Relaxed surfaces of HfIn (Cmcm)

Miller indices refer to the conventional cell with roughly a = 3.3 Å, b = 11.9 Å, c = 4.5 Å. A slab's termination, or an adsorbate's site, needn't be the most stable one. Unless it was free, the lattice is the bulk crystal's, which may come from another functional.

A (010) slab (6 Hf and 6 In atoms), relaxed in r2SCAN:
12
Lattice="3.2967 0 0 0 4.4716 0 0 0 31.098" pbc="T T F"
In 0 1.118 7.431
Hf 1.648 3.354 8.708
Hf 0 1.118 10.465
In 1.648 3.354 11.702
In 1.648 1.118 13.445
Hf 0 3.354 14.682
Hf 1.648 1.118 16.416
In 0 3.354 17.653
In 0 1.118 19.396
Hf 1.648 3.354 20.633
Hf 0 1.118 22.39
In 1.648 3.354 23.667

A (001) slab (8 Hf and 8 In atoms), relaxed in r2SCAN:
16
Lattice="3.2967 0 0 -1.6484 5.9487 0 0 0 30.6504" pbc="T T F"
In 0 5.361 7.166
Hf 0 2.291 7.715
In 1.648 0.84 9.734
Hf 1.648 3.912 9.684
Hf 0 2.127 11.963
In 0 5.095 11.978
In 1.648 0.884 14.213
Hf 1.648 3.844 14.193
In 0 5.065 16.437
Hf 0 2.104 16.457
In 1.648 0.854 18.672
Hf 1.648 3.821 18.688
In 0 5.109 20.916
Hf 0 2.037 20.966
Hf 1.648 3.657 22.935
In 1.648 0.588 23.485

A (111) slab (12 Hf and 12 In atoms), relaxed in r2SCAN:
24
Lattice="5.5555 0 0 0.9782 6.0948 0 0 0 28.8638" pbc="T T F"
In 5.483 1.342 7.402
Hf 2.808 2.503 7.928
In 2.959 5.464 7.861
Hf 5.715 4.209 8.324
In 3.668 0.639 10.072
Hf 0.933 1.94 10.316
Hf 3.669 3.634 10.617
In 0.905 4.816 11.107
In 1.793 0.173 12.609
Hf 4.561 1.342 12.985
Hf 1.771 3.035 13.385
In 4.542 4.253 13.514
In 6.255 5.626 15.35
Hf 2.493 0.749 15.478
Hf 5.259 2.443 15.878
In 2.47 3.612 16.255
In 4.337 5.063 17.757
Hf 0.595 0.15 18.247
Hf 3.33 1.844 18.547
In 0.596 3.146 18.792
Hf 5.083 5.67 20.54
Hf 1.455 1.282 20.936
In 2.283 4.416 21.002
In 4.336 2.442 21.461

A (061) slab (14 Hf and 14 In atoms), relaxed in r2SCAN with the first 12 atoms held:
28
Lattice="3.2967 0 0 -1.6484 14.6745 0 0 0 26.997" pbc="T T F"
In 0 9.211 11.125
Hf 1.648 6.667 11.347
Hf 0 3.92 12.025
In 1.648 1.376 12.246
In 0 13.298 12.938
Hf 1.648 10.754 13.159
Hf 0 8.008 13.838
In 1.648 5.464 14.059
In 1.648 2.711 14.751
Hf 0 0.168 14.972
Hf 0 12.095 15.65
In 1.648 9.552 15.872
In 0 1.118 7.483
Hf 0 13.208 7.917
In 0 7.962 8.411
Hf 1.648 10.593 8.521
In 0 5.127 9.16
Hf 1.648 2.638 9.538
Hf 1.648 14.471 10.259
In 0 11.954 10.559
In 1.648 6.808 16.438
Hf 0 4.291 16.738
Hf 1.648 1.45 17.459
In 1.648 13.636 17.837
Hf 0 8.169 18.476
In 1.648 10.8 18.586
Hf 1.648 5.554 19.08
In 0 2.97 19.514
